Relaxed point defects in Bi4GeS7 (P-3m1)

Each is one defect in a periodic cell, named by the atoms that it adds and removes. Nearby atoms may have rearranged, and its site needn't be the most stable one. Unless it was free, the lattice is the bulk crystal's, which may come from another functional.

Ga in place of one Ge atom (Bi64GaGe15S112, atomic moments summing to 0.7 μB), relaxed in r2SCAN+rVV10:
192
Lattice="15.9356 0 0 7.9678 13.8007 0 0 0 21.8747" pbc="T T T"
Ge 3.987 0.006 -0.002
Ge 11.967 -0.001 -0.001
Ge 2.001 3.457 0.002
Ge 7.975 6.904 -0.002
Ge 11.959 6.904 -0.002
Ge 15.942 6.904 -0.001
Ge 9.959 10.368 0.003
Ge 13.95 10.353 -0.001
Ge 17.933 10.354 -0.001
S 1.951 1.123 1.447
S 13.984 1.124 1.446
S 5.978 1.146 1.478
S 9.961 1.148 1.478
S 3.982 4.596 1.475
S 7.971 4.596 1.479
S 11.952 4.597 1.48
S 15.941 4.599 1.479
S 5.979 8.043 1.48
S 9.963 8.048 1.478
S 13.946 8.048 1.482
S 17.931 8.047 1.481
S 7.975 11.533 1.456
S 11.955 11.499 1.48
S 15.938 11.498 1.482
S 19.921 11.497 1.479
Bi 3.98 2.293 3.361
Bi 7.975 2.297 3.37
Bi 11.972 2.29 3.358
Bi 15.941 2.294 3.364
Bi 5.982 5.749 3.371
Bi 13.951 5.748 3.371
Bi 17.932 5.749 3.374
Bi 9.966 5.753 3.37
Bi 7.977 9.207 3.36
Bi 11.957 9.202 3.373
Bi 15.943 9.2 3.376
Bi 19.926 9.198 3.372
Bi 13.95 12.649 3.375
Bi 17.936 12.649 3.372
Bi 9.964 12.652 3.367
Bi 21.919 12.653 3.368
S 3.984 0 4.816
S 1.991 3.441 4.815
S 5.964 3.438 4.812
S 9.975 3.44 4.809
S 13.944 3.444 4.814
S 3.986 6.896 4.821
S 7.967 6.905 4.814
S 11.955 6.898 4.821
S 15.936 6.896 4.823
S 13.945 10.349 4.823
S 17.931 10.347 4.822
S 5.981 10.35 4.813
S 9.958 10.351 4.816
S 7.97 13.797 4.82
S 15.937 13.797 4.822
S 19.925 13.798 4.818
S 1.996 1.152 7.611
S 5.98 1.15 7.611
S 9.966 1.15 7.61
S 13.948 1.152 7.611
S 3.987 4.601 7.61
S 7.972 4.602 7.609
S 11.957 4.602 7.611
S 15.94 4.601 7.61
S 5.98 8.053 7.611
S 9.964 8.053 7.611
S 13.948 8.053 7.612
S 17.932 8.052 7.612
S 7.972 11.503 7.612
S 11.956 11.502 7.611
S 15.94 11.502 7.612
S 19.924 11.502 7.612
Bi 3.987 2.303 9.061
Bi 7.972 2.303 9.059
Bi 11.956 2.303 9.061
Bi 15.94 2.304 9.061
Bi 5.979 5.753 9.059
Bi 9.964 5.754 9.06
Bi 13.948 5.754 9.062
Bi 17.93 5.753 9.062
Bi 7.971 9.204 9.061
Bi 11.955 9.204 9.062
Bi 15.939 9.204 9.063
Bi 19.923 9.204 9.062
Bi 9.964 12.654 9.062
Bi 13.947 12.653 9.062
Bi 17.931 12.653 9.062
Bi 21.914 12.655 9.061
S 0.002 0.002 10.936
S 3.986 0.002 10.935
S 7.97 0.002 10.936
S 11.953 0.002 10.936
S 1.994 3.452 10.935
S 5.978 3.452 10.934
S 9.961 3.453 10.934
S 13.946 3.452 10.935
S 3.986 6.902 10.936
S 7.969 6.901 10.934
S 11.953 6.902 10.935
S 15.938 6.903 10.937
S 5.977 10.352 10.936
S 9.962 10.352 10.936
S 13.946 10.351 10.937
S 17.929 10.352 10.937
Bi 1.993 1.15 12.809
Bi 5.975 1.151 12.809
Bi 9.96 1.151 12.808
Bi 13.944 1.15 12.809
Bi 3.984 4.6 12.809
Bi 7.968 4.6 12.808
Bi 11.952 4.6 12.809
Bi 15.936 4.6 12.809
Bi 5.976 8.05 12.809
Bi 9.959 8.05 12.809
Bi 13.943 8.05 12.811
Bi 17.928 8.051 12.811
Bi 7.968 11.501 12.809
Bi 11.952 11.501 12.809
Bi 15.935 11.501 12.811
Bi 19.92 11.501 12.809
S 3.983 2.303 14.26
S 7.967 2.302 14.259
S 11.951 2.302 14.26
S 15.935 2.302 14.259
S 5.975 5.752 14.259
S 9.959 5.752 14.259
S 13.943 5.751 14.26
S 17.927 5.752 14.26
S 7.967 9.203 14.26
S 11.95 9.202 14.259
S 15.934 9.202 14.263
S 19.92 9.203 14.26
S 9.959 12.652 14.26
S 13.942 12.654 14.261
S 17.927 12.654 14.26
S 21.911 12.653 14.259
S 0.011 0.01 17.049
S 7.974 0.008 17.049
S 5.985 3.458 17.047
S 9.971 3.457 17.047
S 3.992 6.908 17.047
S 7.98 6.91 17.048
S 3.988 0.009 17.055
S 11.962 0.004 17.053
S 1.999 3.456 17.056
S 13.958 3.453 17.057
S 11.959 6.908 17.051
S 15.946 6.897 17.058
S 5.988 10.364 17.052
S 9.97 10.363 17.057
S 13.937 10.365 17.061
S 17.946 10.364 17.057
Bi 1.994 1.155 18.504
Bi 5.979 1.157 18.497
Bi 9.965 1.155 18.495
Bi 13.952 1.155 18.503
Bi 3.991 4.607 18.497
Bi 7.975 4.606 18.494
Bi 11.957 4.605 18.499
Bi 15.941 4.598 18.511
Bi 5.982 8.058 18.495
Bi 9.966 8.057 18.499
Bi 13.947 8.053 18.502
Bi 17.934 8.058 18.499
Bi 7.974 11.512 18.504
Bi 11.946 11.515 18.512
Bi 15.94 11.508 18.5
Bi 19.935 11.511 18.508
S 3.994 2.31 20.391
S 7.976 2.308 20.389
S 11.96 2.307 20.389
S 15.937 2.266 20.416
S 5.986 5.759 20.388
S 9.97 5.759 20.389
S 13.952 5.758 20.392
S 17.937 5.757 20.392
S 7.975 9.208 20.39
S 11.963 9.208 20.391
S 15.945 9.209 20.391
S 19.93 9.208 20.392
S 9.925 12.682 20.423
S 13.952 12.66 20.393
S 17.935 12.656 20.389
S 21.958 12.676 20.422
Ga 0.012 0.008 21.869
Ge 7.976 0.003 21.872
Ge 13.955 3.439 21.869
Ge 5.985 3.454 21.869
Ge 9.967 3.454 21.87
Ge 3.993 6.905 21.872
Ge 5.989 10.362 21.865

Ga in place of one Ge atom (Bi28GaGe6S49, charge +1), relaxed in HSE06:
84
Lattice="7.9678 6.9003 0 9.9598 -3.4502 0 1.992 3.4502 -21.8747" pbc="T T T"
Ge 11.961 6.914 -21.859
Ge 15.946 6.896 -21.868
S 10.099 1.047 -20.51
S 3.817 4.503 -20.501
S 9.98 8.185 -20.484
S 7.963 4.578 -20.427
S 11.951 4.605 -20.411
S 15.905 4.601 -20.41
S 13.938 8.021 -20.407
Bi 3.967 2.276 -18.53
Bi 7.947 2.304 -18.524
Bi 11.969 2.283 -18.536
Bi 9.965 5.721 -18.539
Bi 13.949 5.735 -18.519
Bi 6.001 5.75 -18.541
Bi 17.932 5.765 -18.538
S 11.944 -0.016 -17.103
S 6.022 3.413 -17.126
S 13.966 3.398 -17.117
S 9.95 3.475 -17.128
S 7.924 6.855 -17.139
S 11.92 6.867 -17.111
S 15.947 6.893 -17.113
S 5.973 1.165 -14.223
S 9.957 1.17 -14.226
S 13.942 1.162 -14.225
S 7.966 4.615 -14.222
S 11.951 4.611 -14.223
S 15.934 4.615 -14.222
S 9.952 8.062 -14.224
Bi 3.979 2.304 -12.79
Bi 7.966 2.304 -12.788
Bi 11.948 2.302 -12.79
Bi 5.973 5.752 -12.791
Bi 9.958 5.752 -12.79
Bi 13.94 5.754 -12.79
Bi 17.925 5.758 -12.79
S 7.967 0.001 -10.938
S 11.95 -0.002 -10.936
S 5.974 3.449 -10.94
S 9.959 3.45 -10.939
S 13.944 3.451 -10.937
S 7.967 6.901 -10.939
S 11.95 6.898 -10.938
Bi 1.996 1.145 -9.086
Bi 5.977 1.148 -9.087
Bi 9.963 1.148 -9.088
Bi 13.944 1.144 -9.086
Bi 7.97 4.593 -9.086
Bi 11.952 4.594 -9.089
Bi 15.937 4.598 -9.085
S 9.965 -1.163 -7.652
S 3.984 2.284 -7.651
S 7.966 2.284 -7.652
S 11.954 2.284 -7.654
S 5.974 5.738 -7.653
S 9.959 5.732 -7.653
S 13.943 5.736 -7.655
S 3.966 -0.001 -4.767
S 7.991 0.028 -4.768
S 9.964 3.42 -4.756
S 5.947 3.498 -4.767
S 13.897 3.491 -4.76
S 7.966 6.921 -4.782
S 11.983 0.05 -4.749
Bi 5.974 1.164 -3.359
Bi 7.95 4.614 -3.35
Bi 11.976 4.603 -3.359
Bi 15.949 4.63 -3.35
Bi 1.989 1.137 -3.346
Bi 13.919 1.15 -3.348
Bi 9.957 1.183 -3.346
S 5.963 -1.128 -1.486
S 4.004 2.313 -1.469
S 7.939 2.299 -1.477
S 11.951 2.304 -1.454
S 9.941 -1.294 -1.396
S 16.101 2.384 -1.378
S 9.81 5.854 -1.38
Ga 0.01 0.009 -0.007
Ge 3.984 0.005 -0.011
Ge 7.976 -0.005 -0.011
Ge 11.964 0.025 -0.003
Ge 5.997 3.447 -0.028

Ga in place of one Ge atom (Bi28GaGe6S49, charge -1), relaxed in HSE06:
84
Lattice="7.9678 6.9003 0 9.9598 -3.4502 0 1.992 3.4502 -21.8747" pbc="T T T"
Ge 5.98 3.489 -21.872
Ge 11.986 6.907 -21.858
Ge 15.946 6.879 -21.869
S 9.83 1.195 -20.355
S 7.954 4.58 -20.355
S 11.963 4.588 -20.403
S 15.927 4.615 -20.396
S 4.111 4.653 -20.36
S 9.96 7.908 -20.355
S 13.909 8.024 -20.399
Bi 4.002 2.302 -18.524
Bi 8 2.276 -18.537
Bi 11.934 2.298 -18.53
Bi 5.954 5.717 -18.529
Bi 13.942 5.741 -18.537
Bi 17.931 5.715 -18.526
Bi 9.958 5.776 -18.536
S 11.948 -0.016 -17.116
S 9.971 3.352 -17.086
S 13.898 3.428 -17.102
S 5.91 3.454 -17.078
S 15.946 6.839 -17.1
S 8.023 6.912 -17.081
S 11.97 6.905 -17.097
S 5.974 1.163 -14.218
S 9.956 1.156 -14.213
S 13.941 1.166 -14.216
S 7.966 4.612 -14.221
S 11.946 4.619 -14.218
S 15.932 4.611 -14.221
S 9.961 8.068 -14.216
Bi 3.98 2.303 -12.792
Bi 7.964 2.301 -12.793
Bi 11.95 2.303 -12.794
Bi 17.925 5.749 -12.791
Bi 5.973 5.755 -12.794
Bi 9.955 5.756 -12.793
Bi 13.942 5.752 -12.795
S 7.965 -0.001 -10.938
S 11.951 0.001 -10.941
S 5.976 3.449 -10.936
S 9.958 3.449 -10.938
S 13.94 3.448 -10.941
S 7.966 6.897 -10.936
S 11.952 6.9 -10.94
Bi 1.99 1.144 -9.086
Bi 5.977 1.145 -9.08
Bi 9.96 1.143 -9.083
Bi 13.947 1.148 -9.081
Bi 7.967 4.599 -9.084
Bi 11.953 4.598 -9.085
Bi 15.937 4.593 -9.087
S 9.955 -1.17 -7.662
S 3.982 2.287 -7.658
S 7.971 2.283 -7.658
S 11.95 2.287 -7.657
S 5.978 5.733 -7.658
S 9.961 5.739 -7.662
S 13.943 5.733 -7.659
S 7.938 -0.01 -4.785
S 11.889 -0.011 -4.803
S 3.964 0.053 -4.783
S 6.014 3.467 -4.784
S 9.948 3.54 -4.8
S 14.007 3.451 -4.802
S 7.968 6.917 -4.772
Bi 9.965 1.129 -3.351
Bi 1.985 1.182 -3.358
Bi 13.974 1.183 -3.359
Bi 7.992 4.605 -3.356
Bi 15.92 4.605 -3.356
Bi 5.978 1.161 -3.342
Bi 11.923 4.634 -3.345
S 6.002 -1.129 -1.493
S 9.956 -1.008 -1.527
S 15.813 2.23 -1.519
S 3.977 2.297 -1.484
S 7.932 2.315 -1.482
S 11.951 2.302 -1.524
S 10.073 5.7 -1.534
Ga 0.012 0.005 -0.004
Ge 7.957 0.007 -0.019
Ge 11.954 0.025 -0.007
Ge 5.997 3.449 -0.025

Ga in place of one Ge atom (Bi28GaGe6S49, atomic moments summing to 0.7 μB), relaxed in HSE06:
84
Lattice="7.9678 6.9003 0 9.9598 -3.4502 0 1.992 3.4502 -21.8747" pbc="T T T"
Ge 13.954 3.483 -21.868
Ge 11.967 6.929 -21.855
S 9.987 1.115 -20.44
S 3.941 4.567 -20.432
S 7.959 4.579 -20.401
S 11.96 4.597 -20.405
S 15.906 4.599 -20.405
S 13.919 8.03 -20.4
S 9.98 8.068 -20.425
Bi 5.982 5.728 -18.551
Bi 9.962 5.747 -18.55
Bi 3.986 2.284 -18.537
Bi 7.981 2.293 -18.544
Bi 11.958 2.287 -18.541
Bi 13.946 5.735 -18.53
Bi 17.936 5.746 -18.538
S 11.941 -0.02 -17.111
S 5.991 3.422 -17.123
S 9.956 3.434 -17.128
S 13.944 3.405 -17.121
S 7.963 6.873 -17.133
S 11.935 6.876 -17.114
S 15.95 6.877 -17.117
S 5.973 1.165 -14.212
S 9.956 1.167 -14.213
S 13.94 1.165 -14.212
S 7.965 4.616 -14.214
S 11.948 4.615 -14.213
S 15.932 4.615 -14.212
S 9.955 8.065 -14.21
Bi 3.981 2.303 -12.792
Bi 7.964 2.304 -12.79
Bi 11.947 2.304 -12.792
Bi 5.973 5.752 -12.793
Bi 9.955 5.752 -12.792
Bi 13.939 5.753 -12.793
Bi 17.923 5.754 -12.793
S 7.964 -0.001 -10.94
S 11.949 -0.002 -10.939
S 5.972 3.448 -10.938
S 9.957 3.45 -10.939
S 13.942 3.45 -10.94
S 7.966 6.9 -10.941
S 11.95 6.9 -10.94
Bi 1.992 1.144 -9.086
Bi 5.977 1.145 -9.085
Bi 9.96 1.146 -9.088
Bi 13.944 1.148 -9.085
Bi 7.968 4.595 -9.087
Bi 11.952 4.596 -9.089
Bi 15.935 4.595 -9.087
S 9.96 -1.167 -7.667
S 3.983 2.284 -7.666
S 7.967 2.284 -7.665
S 11.949 2.283 -7.665
S 5.976 5.734 -7.663
S 9.957 5.73 -7.665
S 13.943 5.733 -7.665
S 3.962 0.017 -4.768
S 7.978 0.019 -4.769
S 11.949 0.03 -4.751
S 5.972 3.49 -4.768
S 9.955 3.464 -4.755
S 13.924 3.483 -4.762
S 7.968 6.924 -4.775
Bi 1.987 1.154 -3.342
Bi 5.976 1.166 -3.349
Bi 9.964 1.155 -3.331
Bi 13.945 1.176 -3.336
Bi 7.966 4.614 -3.345
Bi 11.945 4.616 -3.338
Bi 15.94 4.618 -3.347
S 9.937 -1.179 -1.457
S 5.98 -1.133 -1.483
S 3.997 2.309 -1.477
S 7.935 2.313 -1.481
S 11.957 2.304 -1.481
S 15.967 2.322 -1.444
S 9.92 5.791 -1.448
Ga 0.021 0.011 -0.008
Ge 3.982 0.012 -0.006
Ge 7.974 -0.021 -0.013
Ge 6.005 3.443 -0.028
Ge 13.981 3.435 -0.002

Ti in place of one Ge atom (Bi28Ge6S49Ti, charge +2), relaxed in r2SCAN+rVV10:
84
Lattice="7.9678 6.9003 0 9.9598 -3.4502 0 1.992 3.4502 -21.8747" pbc="T T T"
Ge 11.983 6.892 -21.857
Ge 15.939 6.896 -21.857
S 10.108 1.029 -20.517
S 3.8 4.488 -20.511
S 9.969 8.244 -20.517
S 7.975 4.585 -20.435
S 11.944 4.633 -20.409
S 15.903 4.6 -20.411
S 13.959 8.018 -20.41
Bi 3.971 2.29 -18.483
Bi 7.945 2.302 -18.488
Bi 11.967 2.288 -18.488
Bi 9.969 5.726 -18.485
Bi 13.944 5.748 -18.479
Bi 5.995 5.773 -18.494
Bi 17.933 5.768 -18.484
S 6.013 3.421 -17.066
S 9.962 3.476 -17.061
S 7.92 6.869 -17.058
S 11.952 -0.005 -17.03
S 13.946 3.408 -17.048
S 11.924 6.889 -17.041
S 15.954 6.895 -17.045
S 5.974 1.164 -14.276
S 9.959 1.17 -14.278
S 13.946 1.159 -14.276
S 7.965 4.614 -14.273
S 11.952 4.612 -14.274
S 15.932 4.615 -14.273
S 9.952 8.061 -14.277
Bi 3.98 2.302 -12.807
Bi 7.965 2.306 -12.806
Bi 11.95 2.303 -12.808
Bi 5.973 5.755 -12.806
Bi 9.958 5.753 -12.807
Bi 13.941 5.755 -12.806
Bi 17.924 5.757 -12.808
S 7.967 0.002 -10.938
S 11.95 -0.002 -10.938
S 5.973 3.449 -10.94
S 9.958 3.45 -10.939
S 13.944 3.451 -10.936
S 7.967 6.901 -10.938
S 11.95 6.898 -10.937
Bi 1.996 1.146 -9.068
Bi 5.976 1.146 -9.071
Bi 9.962 1.148 -9.07
Bi 13.942 1.142 -9.071
Bi 7.967 4.593 -9.068
Bi 11.952 4.594 -9.07
Bi 15.936 4.599 -9.068
S 9.965 -1.16 -7.6
S 3.985 2.284 -7.6
S 7.965 2.284 -7.602
S 11.954 2.286 -7.602
S 5.969 5.74 -7.603
S 9.957 5.731 -7.602
S 13.942 5.738 -7.603
S 7.96 6.912 -4.851
S 3.958 -0.002 -4.835
S 7.987 0.006 -4.838
S 11.988 0.036 -4.83
S 9.955 3.419 -4.825
S 5.968 3.488 -4.836
S 13.907 3.484 -4.819
Bi 1.984 1.134 -3.401
Bi 5.976 1.149 -3.4
Bi 13.922 1.128 -3.396
Bi 9.952 1.178 -3.399
Bi 7.952 4.608 -3.402
Bi 11.976 4.604 -3.394
Bi 15.945 4.613 -3.396
S 5.944 -1.123 -1.482
S 4.007 2.318 -1.467
S 7.942 2.276 -1.479
S 9.96 -1.352 -1.365
S 11.945 2.293 -1.445
S 16.12 2.395 -1.371
S 9.806 5.876 -1.372
Ti 0.01 0.001 -0.006
Ge 3.993 0.004 -0.023
Ge 7.954 0.016 -0.01
Ge 11.973 0.015 0.001
Ge 5.985 3.452 -0.034

Ti in place of one Ge atom (Bi28Ge6S49Ti, atomic moments summing to 1.5 μB), relaxed in r2SCAN+rVV10:
84
Lattice="7.9678 6.9003 0 9.9598 -3.4502 0 1.992 3.4502 -21.8747" pbc="T T T"
Ge 15.923 6.923 -21.866
S 10.036 1.089 -20.482
S 3.863 4.53 -20.473
S 9.978 8.132 -20.462
S 7.967 4.579 -20.414
S 11.93 4.598 -20.399
S 15.9 4.59 -20.4
S 13.982 8.035 -20.406
Bi 3.963 2.291 -18.535
Bi 7.955 2.307 -18.503
Bi 11.963 2.283 -18.54
Bi 9.968 5.737 -18.502
Bi 13.941 5.731 -18.511
Bi 5.996 5.755 -18.528
Bi 17.928 5.764 -18.544
S 11.944 -0.025 -17.075
S 6.004 3.422 -17.081
S 13.953 3.418 -17.076
S 9.98 3.466 -17.079
S 7.92 6.883 -17.083
S 11.932 6.887 -17.062
S 15.938 6.877 -17.078
S 5.974 1.159 -14.273
S 9.96 1.165 -14.27
S 13.947 1.157 -14.271
S 7.966 4.615 -14.269
S 11.952 4.615 -14.267
S 15.931 4.614 -14.271
S 9.952 8.061 -14.273
Bi 3.981 2.3 -12.822
Bi 7.963 2.304 -12.821
Bi 11.953 2.305 -12.822
Bi 5.975 5.756 -12.816
Bi 9.955 5.756 -12.816
Bi 13.942 5.753 -12.815
Bi 17.922 5.751 -12.818
S 7.968 0.003 -10.941
S 11.952 -0.002 -10.94
S 5.973 3.448 -10.943
S 9.958 3.449 -10.94
S 13.944 3.451 -10.937
S 7.965 6.901 -10.939
S 11.949 6.898 -10.939
Bi 1.993 1.144 -9.061
Bi 5.976 1.145 -9.063
Bi 9.96 1.144 -9.063
Bi 13.945 1.147 -9.062
Bi 7.965 4.599 -9.059
Bi 11.954 4.596 -9.059
Bi 15.938 4.599 -9.059
S 9.964 -1.16 -7.607
S 3.983 2.286 -7.611
S 7.965 2.289 -7.613
S 11.951 2.285 -7.612
S 5.972 5.743 -7.606
S 9.958 5.731 -7.607
S 13.944 5.739 -7.607
S 3.976 0.017 -4.803
S 7.979 0.011 -4.814
S 11.99 0.019 -4.798
S 9.939 3.43 -4.804
S 5.961 3.478 -4.81
S 13.913 3.48 -4.802
S 7.972 6.929 -4.808
Bi 13.925 1.145 -3.361
Bi 5.975 1.168 -3.369
Bi 9.953 1.163 -3.377
Bi 11.965 4.597 -3.378
Bi 1.988 1.135 -3.333
Bi 7.957 4.619 -3.349
Bi 15.957 4.614 -3.344
S 5.932 -1.136 -1.482
S 4.009 2.323 -1.479
S 7.969 2.309 -1.482
S 11.947 2.305 -1.465
S 9.94 -1.234 -1.42
S 16.059 2.357 -1.403
S 9.876 5.807 -1.405
Ti 0.003 0.001 -0.003
Ge 4.006 -0.019 -0.005
Ge 7.984 -0.002 -0.001
Ge 11.963 0.014 0.002
Ge 5.992 3.455 -0.029
Ge 9.951 3.459 0.001

Ti in place of one Ge atom (Bi28Ge6S49Ti, charge +1, atomic moments summing to 0.9 μB), loosely relaxed in r2SCAN+rVV10:
84
Lattice="7.9678 6.9003 0 9.9598 -3.4502 0 1.992 3.4502 -21.8747" pbc="T T T"
Ge 11.978 6.887 -21.86
Ge 15.939 6.925 -21.85
S 10.054 1.073 -20.484
S 3.844 4.519 -20.489
S 9.984 8.164 -20.473
S 7.973 4.59 -20.415
S 11.96 4.626 -20.391
S 15.908 4.597 -20.404
S 13.971 8.022 -20.408
Bi 3.972 2.289 -18.508
Bi 7.955 2.301 -18.48
Bi 11.97 2.303 -18.518
Bi 9.973 5.734 -18.492
Bi 13.951 5.747 -18.478
Bi 6.004 5.766 -18.495
Bi 17.939 5.771 -18.512
S 11.958 -0.012 -17.059
S 6.004 3.426 -17.066
S 13.945 3.412 -17.053
S 9.973 3.463 -17.063
S 7.937 6.877 -17.062
S 11.932 6.892 -17.048
S 15.96 6.893 -17.047
S 5.977 1.161 -14.265
S 9.962 1.17 -14.267
S 13.942 1.162 -14.267
S 7.964 4.618 -14.267
S 11.953 4.612 -14.266
S 15.932 4.613 -14.264
S 9.953 8.06 -14.265
Bi 3.982 2.304 -12.815
Bi 7.966 2.309 -12.813
Bi 11.95 2.306 -12.812
Bi 9.957 5.748 -12.812
Bi 5.972 5.752 -12.811
Bi 13.94 5.752 -12.812
Bi 17.923 5.756 -12.815
S 7.967 0.001 -10.939
S 11.95 -0.004 -10.938
S 5.973 3.448 -10.94
S 9.959 3.45 -10.938
S 13.946 3.451 -10.937
S 7.967 6.902 -10.938
S 11.95 6.899 -10.937
Bi 1.996 1.146 -9.06
Bi 5.978 1.147 -9.064
Bi 13.943 1.147 -9.066
Bi 9.962 1.151 -9.066
Bi 7.969 4.592 -9.063
Bi 11.952 4.59 -9.065
Bi 15.933 4.595 -9.061
S 9.963 -1.16 -7.612
S 3.987 2.287 -7.61
S 7.966 2.286 -7.61
S 11.954 2.283 -7.61
S 5.975 5.737 -7.61
S 9.958 5.729 -7.61
S 13.941 5.739 -7.612
S 3.97 0.006 -4.829
S 7.991 0.008 -4.824
S 11.987 0.037 -4.817
S 9.962 3.434 -4.816
S 5.984 3.487 -4.832
S 13.925 3.48 -4.814
S 7.973 6.922 -4.826
Bi 1.989 1.135 -3.363
Bi 13.93 1.142 -3.396
Bi 5.981 1.16 -3.401
Bi 9.965 1.174 -3.388
Bi 7.965 4.606 -3.369
Bi 11.981 4.606 -3.4
Bi 15.963 4.616 -3.367
S 5.962 -1.122 -1.48
S 4.011 2.321 -1.472
S 7.952 2.294 -1.489
S 11.958 2.295 -1.465
S 9.948 -1.268 -1.411
S 16.099 2.366 -1.39
S 9.875 5.838 -1.407
Ti 0.012 0.004 -0.013
Ge 3.988 0.008 -0.019
Ge 7.958 0.009 -0.007
Ge 11.994 0.028 0.002
Ge 6 3.452 -0.026

Ti in place of one Ge atom (Bi28Ge6S49Ti, charge +2), relaxed in HSE06:
84
Lattice="7.9678 6.9003 0 9.9598 -3.4502 0 1.992 3.4502 -21.8747" pbc="T T T"
Ge 11.991 6.886 -21.853
Ge 15.937 6.894 -21.853
S 10.122 1.012 -20.532
S 3.773 4.479 -20.521
S 7.98 4.587 -20.455
S 9.974 8.267 -20.529
S 11.947 4.645 -20.42
S 15.897 4.601 -20.423
S 13.965 8.01 -20.424
Bi 3.962 2.285 -18.52
Bi 7.941 2.305 -18.512
Bi 11.971 2.279 -18.526
Bi 9.969 5.719 -18.512
Bi 13.946 5.745 -18.508
Bi 6.005 5.775 -18.521
Bi 17.935 5.771 -18.52
S 11.954 -0.009 -17.087
S 6.013 3.418 -17.13
S 13.953 3.395 -17.113
S 9.964 3.475 -17.122
S 7.916 6.867 -17.115
S 11.921 6.885 -17.104
S 15.958 6.897 -17.108
S 5.973 1.167 -14.224
S 9.96 1.171 -14.225
S 13.942 1.164 -14.225
S 7.965 4.617 -14.222
S 11.95 4.615 -14.223
S 15.931 4.618 -14.223
S 9.953 8.066 -14.227
Bi 3.98 2.304 -12.79
Bi 7.965 2.304 -12.787
Bi 11.948 2.304 -12.789
Bi 5.972 5.754 -12.789
Bi 9.956 5.755 -12.789
Bi 13.939 5.755 -12.788
Bi 17.924 5.756 -12.79
S 7.967 0 -10.939
S 11.95 -0.002 -10.938
S 5.972 3.448 -10.942
S 9.958 3.45 -10.939
S 13.944 3.451 -10.936
S 7.966 6.901 -10.94
S 11.949 6.899 -10.938
Bi 1.994 1.146 -9.088
Bi 5.977 1.145 -9.089
Bi 9.962 1.144 -9.089
Bi 13.944 1.145 -9.089
Bi 7.968 4.594 -9.089
Bi 11.952 4.596 -9.09
Bi 15.936 4.596 -9.087
S 9.963 -1.166 -7.651
S 3.985 2.282 -7.653
S 7.967 2.283 -7.655
S 11.952 2.283 -7.656
S 5.974 5.735 -7.653
S 9.956 5.729 -7.653
S 13.943 5.733 -7.654
S 3.953 -0.006 -4.774
S 7.993 0.012 -4.773
S 11.988 0.039 -4.769
S 9.95 3.418 -4.762
S 5.966 3.499 -4.778
S 13.905 3.49 -4.754
S 7.958 6.914 -4.795
Bi 1.979 1.129 -3.361
Bi 13.917 1.126 -3.373
Bi 5.976 1.154 -3.372
Bi 9.953 1.184 -3.37
Bi 7.947 4.616 -3.364
Bi 11.981 4.603 -3.369
Bi 15.955 4.616 -3.359
S 5.935 -1.113 -1.466
S 4.014 2.32 -1.455
S 7.937 2.268 -1.467
S 9.956 -1.374 -1.352
S 11.943 2.287 -1.426
S 16.143 2.403 -1.356
S 9.79 5.895 -1.357
Ti 0.009 0.002 -0.005
Ge 3.996 0.005 -0.026
Ge 7.946 0.026 -0.009
Ge 11.982 0.021 0.002
Ge 5.986 3.447 -0.035

Ti in place of one Ge atom (Bi28Ge6S49Ti, charge +1, atomic moments summing to 0.9 μB), loosely relaxed in HSE06:
84
Lattice="7.9678 6.9003 0 9.9598 -3.4502 0 1.992 3.4502 -21.8747" pbc="T T T"
Ge 11.978 6.891 -21.859
Ge 15.934 6.923 -21.85
S 10.05 1.067 -20.499
S 3.835 4.516 -20.506
S 9.987 8.166 -20.485
S 7.975 4.588 -20.42
S 11.958 4.626 -20.4
S 15.904 4.597 -20.413
S 13.971 8.019 -20.416
Bi 11.964 2.291 -18.55
Bi 3.962 2.288 -18.54
Bi 7.956 2.308 -18.516
Bi 9.966 5.728 -18.527
Bi 13.95 5.742 -18.515
Bi 6.018 5.764 -18.532
Bi 17.948 5.768 -18.546
S 11.958 -0.016 -17.104
S 6.008 3.423 -17.131
S 13.955 3.401 -17.125
S 9.971 3.467 -17.125
S 7.933 6.87 -17.125
S 11.929 6.885 -17.112
S 15.965 6.896 -17.116
S 5.971 1.168 -14.227
S 9.959 1.166 -14.223
S 13.947 1.159 -14.221
S 7.968 4.611 -14.219
S 11.95 4.616 -14.216
S 15.931 4.619 -14.224
S 9.953 8.07 -14.229
Bi 3.978 2.298 -12.788
Bi 7.962 2.296 -12.789
Bi 11.95 2.299 -12.792
Bi 5.976 5.756 -12.789
Bi 9.954 5.765 -12.788
Bi 13.943 5.761 -12.786
Bi 17.924 5.752 -12.786
S 7.968 0.001 -10.939
S 11.952 -0.001 -10.937
S 5.975 3.448 -10.942
S 9.959 3.449 -10.939
S 13.944 3.451 -10.935
S 7.966 6.9 -10.94
S 11.949 6.899 -10.938
Bi 1.991 1.143 -9.09
Bi 5.976 1.14 -9.09
Bi 9.961 1.135 -9.088
Bi 13.947 1.142 -9.087
Bi 7.967 4.602 -9.087
Bi 11.953 4.605 -9.089
Bi 15.944 4.601 -9.089
S 3.984 2.28 -7.654
S 7.969 2.285 -7.66
S 11.952 2.287 -7.662
S 5.973 5.742 -7.653
S 9.957 5.731 -7.652
S 13.948 5.73 -7.652
S 9.966 -1.169 -7.647
S 3.969 0.003 -4.767
S 7.997 0.02 -4.767
S 11.987 0.042 -4.761
S 9.969 3.43 -4.759
S 5.976 3.496 -4.76
S 13.921 3.485 -4.755
S 7.971 6.924 -4.778
Bi 13.915 1.146 -3.36
Bi 5.983 1.158 -3.363
Bi 9.971 1.178 -3.35
Bi 11.98 4.606 -3.363
Bi 1.982 1.132 -3.33
Bi 7.974 4.617 -3.337
Bi 15.973 4.625 -3.336
S 5.962 -1.122 -1.466
S 4.012 2.319 -1.459
S 7.951 2.299 -1.476
S 11.954 2.297 -1.459
S 9.945 -1.277 -1.395
S 16.109 2.37 -1.371
S 9.869 5.848 -1.388
Ti 0.009 0.002 -0.003
Ge 3.991 0.006 -0.019
Ge 7.957 0.006 -0.008
Ge 11.993 0.039 -0.007
Ge 6.003 3.445 -0.017
